Relaxed crystal structures

ZnBe2Se3 (Cc), relaxed in HSE06:
{"group": "Cc", "cell": {"a": 6.516, "b": 11.326, "c": 6.501, "beta": 109.05}, "sites": [["Zn", "4a", 0, 0.0865, 0], ["Be", "4a", -0.0003, 0.4167, 0.0015], ["Be", "4a", 0.0022, 0.2547, 0.5023], ["Se", "4a", 0.1031, 0.4185, 0.3677], ["Se", "4a", 0.1358, 0.2631, 0.8698], ["Se", "4a", 0.1406, 0.0961, 0.3948]]}
